Relaxed structures: amorphous Co66B25Si9

A learned potential made each cell by melting and quenching, and DFT then relaxed it at 0 K.

A cell of the glass, with its volume free (B25Co65Si9), relaxed in r2SCAN:
99
Lattice="9.7771 0 0 0 9.7771 0 0 0 9.7771" pbc="T T T"
Co 2.883 9.617 0.299
Co 7.414 5.531 0.389
Co 8.91 9.242 0.551
Co 7.888 1.737 0.733
Co 0.018 5.183 0.659
Co 5.978 3.619 0.796
B 8.196 3.773 0.785
B 1.969 5.848 0.755
Co 2.076 3.726 0.875
Co 6.903 7.796 0.873
B 8.912 7.046 1.022
Co 5.146 9.731 1.22
Co 1.321 1.44 1.28
B 3.983 4.133 1.338
Co 3.949 2.077 1.438
Co 5.094 5.832 1.43
B 6.019 1.755 1.521
Co 3.062 7.416 1.456
B 5.086 7.815 1.781
Co 1.118 8.976 1.896
Co 9.499 3.064 2.104
Si 7.145 9.76 2.186
B 6.645 4.93 2.272
Co 0.85 6.702 2.29
B 0.868 4.655 2.489
Si 3.247 0.214 2.643
Co 2.865 5.217 2.707
Co 8.539 5.575 2.69
Co 8.641 8.05 2.763
Co 9.158 0.743 2.887
Co 7.294 2.958 2.872
Co 6.527 6.928 3.025
Co 1.865 2.928 3.203
Co 4.863 3.79 3.151
Co 5.491 1.3 3.408
Si 4.457 6.491 3.626
Co 4.933 8.726 3.573
Co 2.417 7.695 3.811
B 0.487 8.619 3.8
Co 1.562 0.412 4.051
Co 6.753 4.868 4.34
B 3.21 3.787 4.416
Co 9.297 4.199 4.391
Co 7.147 9.118 4.45
B 7.762 7.087 4.496
Si 0.185 2.067 4.588
Si 1.615 5.423 4.567
Co 9.76 6.927 4.638
Co 3.456 1.863 4.66
Co 7.675 1.79 4.897
Co 3.593 9.448 5.333
Co 5.449 3.035 5.384
Co 9.234 9.649 5.405
Co 4.023 5.167 5.48
Co 5.928 6.945 5.492
Si 5.653 0.692 5.612
Co 1.656 3.491 5.766
Si 3.489 7.322 5.942
Co 1.447 8.367 5.884
Co 8.244 5.813 5.957
B 5.926 5.017 6.206
Si 1.74 0.837 6.311
B 3.599 3.249 6.252
Co 7.546 3.607 6.408
B 9.547 4.144 6.355
Co 7.652 8.176 6.68
Co 9.581 2.071 6.963
Si 0.06 7.099 7.079
Co 7.519 0.843 7.173
Co 4.049 1.419 7.188
B 6.107 2.232 7.212
Co 5.261 8.825 7.18
Co 2.078 6.087 7.547
B 0.882 3.739 7.619
Co 4.633 6.426 7.604
Co 5.098 3.895 7.728
Co 6.918 5.646 7.805
Co 2.764 8.73 7.834
Co 9.667 9.322 7.874
Co 2.738 3.374 8.074
Co 9.245 5.071 8.124
B 6.342 7.487 8.378
Co 1.565 1.269 8.508
Co 7.504 3.206 8.645
B 8.891 1.21 8.776
Co 8.383 7.363 8.816
B 4.523 0.065 8.874
B 1.436 4.739 9.016
Co 6.845 9.445 9.012
B 2.902 7.104 9.095
B 3.417 1.651 9.187
Co 5.573 1.76 9.161
B 5.593 5.916 9.297
Co 0.076 2.922 9.389
Co 3.607 5.246 9.422
Co 4.688 7.907 9.491
B 4.09 3.265 9.552
Co 0.983 7.548 9.567
B 0.963 9.571 9.618

A cell of the glass, with its volume free (B25Co67Si9), relaxed in r2SCAN:
101
Lattice="9.8459 0 0 0 9.8459 0 0 0 9.8459" pbc="T T T"
B 5.461 6.74 0.019
Co 5.783 2.419 0.087
B 2.459 7.01 0.093
Co 3.775 5.328 0.169
B 3.863 3.207 0.359
Co 0.047 3.419 0.475
Co 7.438 6.598 0.491
B 6.624 0.414 0.699
Co 8.366 1.67 0.736
Co 1.171 5.521 0.844
Co 0.245 9.645 0.886
Co 4.131 7.753 1.123
Co 4.62 0.201 1.223
B 8.985 5.557 1.152
Co 7.457 4.067 1.286
Si 2.284 0.299 1.727
Co 2.368 3.685 1.816
B 2.936 6.172 1.789
Co 9.032 7.756 1.826
Co 6.474 8.379 1.788
Co 4.898 3.736 2.005
Co 5.566 5.961 1.963
Co 1.706 7.726 1.999
Co 0.459 1.809 2.348
Co 6.385 1.857 2.303
Co 8.267 0.111 2.519
Co 9.663 4.197 2.539
B 0.107 6.176 2.523
Co 3.738 1.849 2.63
B 8.334 2.556 2.593
B 3.606 4.972 2.954
Co 7.788 5.899 2.991
B 4.916 8.659 3.027
B 6.544 4.155 3.089
Co 0.667 9.396 3.289
Co 3.765 6.978 3.422
B 7.781 7.947 3.372
B 1.29 3.27 3.53
Co 1.706 5.505 3.516
B 6.538 9.359 3.509
Co 3.197 9.414 3.563
Co 5.087 5.137 4.23
Co 9.616 7.321 4.153
B 9.37 0.71 4.333
Co 7.363 1.392 4.284
Co 6.044 7.394 4.277
Co 5.422 2.654 4.4
Co 9.232 2.79 4.423
Co 3.104 3.565 4.384
B 3.638 1.338 4.554
Co 1.532 1.461 4.597
Si 9.332 5.111 4.569
Si 1.958 7.777 4.607
Co 5.173 9.841 4.909
Co 7.162 4.391 4.977
Co 7.881 9.096 4.995
B 3.236 5.778 5.111
Si 1.128 3.499 5.672
Co 7.934 6.566 5.736
B 7.668 2.605 5.809
Co 3.985 7.71 5.791
Co 0.371 9.034 5.783
B 4.704 3.969 5.858
Co 2.767 9.826 5.911
Co 1.113 5.929 5.958
Co 9.135 1.276 6.327
Co 4.121 2.07 6.397
Co 6.571 0.952 6.458
Co 8.88 4.055 6.641
Co 5.42 5.765 6.644
Si 6.072 8.15 6.562
Co 2.885 4.373 6.711
B 3.088 6.328 6.851
Co 6.339 3.392 6.998
Co 1.857 1.942 7.212
Si 8.239 9.109 7.223
B 7.349 5.175 7.298
Co 1.944 8.077 7.346
Si 9.664 7.011 7.425
Co 4.495 9.595 7.516
B 0.812 4.293 7.655
B 2.44 0.202 7.926
B 5.459 1.768 7.933
Co 7.442 7.025 8.045
Co 9.719 2.473 8.283
Co 4.39 3.684 8.279
Co 0.372 9.826 8.277
Co 1.813 5.894 8.362
Co 4.085 7.234 8.405
Co 7.426 0.867 8.625
Si 7.694 3.262 8.882
Co 9.056 5.21 8.905
Co 3.625 1.508 9.012
Co 2.132 3.648 9.098
Co 6.151 4.994 9.059
B 5.394 0.564 9.2
Co 6.013 8.578 9.271
Co 0.4 7.562 9.529
Co 2.527 9.031 9.594
Co 1.415 1.546 9.817
Si 8.196 8.849 9.797

A cell of the glass, with its volume free (B25Co65Si9), relaxed in r2SCAN:
99
Lattice="9.7862 0 0 0 9.7862 0 0 0 9.7862" pbc="T T T"
Co 8.548 0.46 0.013
Co 3.227 5.715 0.103
Co 1.785 8.014 0.417
Co 5.936 0.366 0.676
B 3.415 3.737 0.663
Si 1.355 4.425 0.719
B 7.75 5.658 0.751
Co 9.729 6.419 0.911
B 9.525 8.549 0.872
Co 5.678 5.359 0.99
Co 2.696 1.803 1.103
Si 3.651 9.521 1.092
Co 7.18 2.319 1.18
Co 7.505 7.717 1.188
Co 8.966 4.034 1.302
Co 0.749 0.357 1.512
B 9.139 1.859 1.478
Co 4.894 2.86 1.611
B 1.988 6.434 1.596
Co 3.86 7.245 1.956
Co 8.056 0.047 2.229
Co 3.097 4.779 2.417
Co 1.019 2.898 2.586
Co 5.561 8.798 2.738
B 3.145 2.765 2.826
Si 6.721 3.931 2.83
Co 8.051 5.858 2.789
Co 9.496 7.989 2.813
Co 0.789 5.519 2.938
Co 2.198 8.862 2.891
Si 6.188 1.281 2.999
B 1.982 1.209 3.103
Co 8.407 2.367 3.2
Co 5.552 6.237 3.206
B 7.334 7.81 3.214
Co 3.932 0.969 3.261
B 2.467 6.705 3.294
B 9.167 4.101 3.458
Co 0.242 0.393 3.812
Co 4.662 3.741 4.01
B 1.053 3.953 4.313
Co 3.729 7.884 4.499
Co 7.428 9.528 4.476
Co 1.138 7.521 4.629
Co 2.406 2.521 4.748
B 8.463 1.339 4.826
Co 6.708 2.352 4.941
Co 2.427 5.387 4.866
Co 8.449 7.333 4.919
Co 6.039 7.716 4.938
Co 6.979 5.106 4.967
Co 9.508 5.279 5.027
Co 5.139 0.238 5.159
Co 2.214 9.73 5.24
B 4.658 2.203 5.38
Co 9.509 2.814 5.355
Co 4.632 5.819 5.412
B 5.636 3.772 5.774
Co 9.521 0.267 6.079
B 0.99 6.187 6.289
Co 3.76 3.677 6.438
B 6.717 6.58 6.425
B 3.938 9.034 6.433
Si 7.154 0.789 6.558
Co 1.294 4.213 6.593
Co 2.623 7.43 6.649
Si 7.875 3.75 6.699
Co 0.214 7.97 6.745
Co 3.513 1.344 6.861
Si 1.245 1.9 6.932
Co 7.494 8.339 6.869
Co 8.577 5.964 7.092
Co 5.888 5.017 7.277
Co 5.039 7.426 7.276
Co 5.884 2.463 7.371
Si 3.323 5.47 7.541
Co 5.371 0.012 7.751
Co 8.8 1.924 7.761
B 8.633 9.66 7.873
B 1.55 8.109 8.226
Co 1.183 6.118 8.374
Co 3.154 9.264 8.406
Co 0.747 0.092 8.487
Co 2.454 3.37 8.633
Co 9.703 4.059 8.557
B 3.165 7.285 8.636
B 2.32 1.296 8.767
Co 6.923 6.537 8.839
B 4.99 6.035 8.894
Co 9.078 7.868 8.876
Co 4.746 3.948 8.991
Si 6.914 8.773 8.995
Co 7.294 4.036 9.089
B 8.823 5.765 9.07
Co 4.273 1.579 9.172
B 6.018 2.432 9.44
B 8.545 2.577 9.603
Co 0.679 2.149 9.737
Co 4.884 7.914 9.728

A cell of the glass, with its volume free (B25Co67Si9), relaxed in r2SCAN:
101
Lattice="9.8583 0 0 0 9.8583 0 0 0 9.8583" pbc="T T T"
B 4.854 5.195 0.111
Co 9.51 8.892 0.583
B 0.721 2.477 0.68
Co 2.685 2.752 0.686
B 1.022 6.125 0.78
Co 7.39 7.713 0.824
Co 1.97 7.852 0.797
Co 4.794 1.242 0.933
Co 8.911 5.932 0.927
Co 9.093 1.237 1.136
Co 8.921 3.54 1.097
Co 5.365 8.733 1.056
Co 1.604 0.461 1.26
Co 2.906 5.365 1.357
Co 4.7 3.681 1.516
Co 6.819 2.406 1.565
Co 5.65 6.07 1.693
B 7.351 4.635 1.787
B 3.612 9.592 1.811
Si 0.879 4.456 2.13
Si 7.478 9.737 2.088
B 0.713 8.502 2.26
Co 3.852 7.475 2.387
B 7.386 6.333 2.563
Co 0.93 2.307 2.674
B 2.73 3.621 2.691
Co 0.981 6.623 2.74
Co 3.286 1.594 2.77
B 5.33 2.375 2.998
Co 5.434 0.388 3.139
Co 8.8 5.055 3.201
Co 8.704 7.814 3.165
Co 2.328 9.092 3.239
Co 0.033 0.123 3.268
Co 8.346 2.347 3.344
Co 6.278 4.272 3.319
Co 6.27 7.977 3.319
Si 4.715 6.097 3.979
Co 4.149 3.541 4.149
Co 2.317 5.176 4.089
B 2.685 7.223 4.066
B 1.857 0.873 4.198
Co 7.737 0.299 4.318
Co 2.073 2.794 4.741
Co 9.827 3.524 4.697
Co 7.392 6.312 4.708
B 9.435 6.309 4.686
Co 4.207 8.485 4.667
Co 0.814 7.802 4.756
Co 6.17 2.214 4.885
Co 3.901 1.046 4.97
Si 7.544 4.054 5.068
B 7.518 8.302 5.133
B 9.196 9.094 5.186
Co 0.252 1.098 5.445
Si 5.898 9.779 5.519
B 1.2 4.707 5.723
Co 5.375 4.822 5.707
Co 2.257 9.243 5.805
Co 3.082 6.629 6.001
Co 5.726 7.413 6.077
Co 8.284 2.319 6.244
Co 9.022 5.117 6.375
Co 8.877 7.481 6.425
Si 4.69 2.701 6.523
Co 3.002 4.148 6.53
B 7.013 5.756 6.581
Co 2.331 1.637 6.729
B 1.063 7.383 6.693
Co 8.032 0.006 6.782
Co 0.525 3.243 7.191
Co 4.24 9.515 7.18
Co 6.189 1.284 7.43
B 9.61 1.316 7.441
Co 6.892 3.839 7.44
Co 1.412 5.567 7.502
B 4.261 7.51 7.543
Co 0.394 9.257 7.552
B 2.364 0.041 7.91
Co 5.258 5.762 7.873
Co 2.408 7.865 8.08
B 2.176 3.11 8.319
Co 7.62 6.29 8.342
Co 3.823 1.862 8.53
Co 5.94 8.286 8.515
Si 8.257 8.431 8.522
Si 8.905 4.51 8.65
Co 8.357 2.192 8.756
Co 1.113 1.429 8.892
Co 3.377 4.592 8.863
Co 0.211 7.003 8.874
B 5.247 0.317 8.978
Si 5.921 2.553 9.271
B 2.203 6.195 9.328
B 1.395 9.277 9.315
Co 1.042 4.375 9.604
B 6.07 6.535 9.622
Co 4.078 7.014 9.637
Co 3.447 9.476 9.599
Co 7.158 0.335 9.682
Co 6.741 4.537 9.828
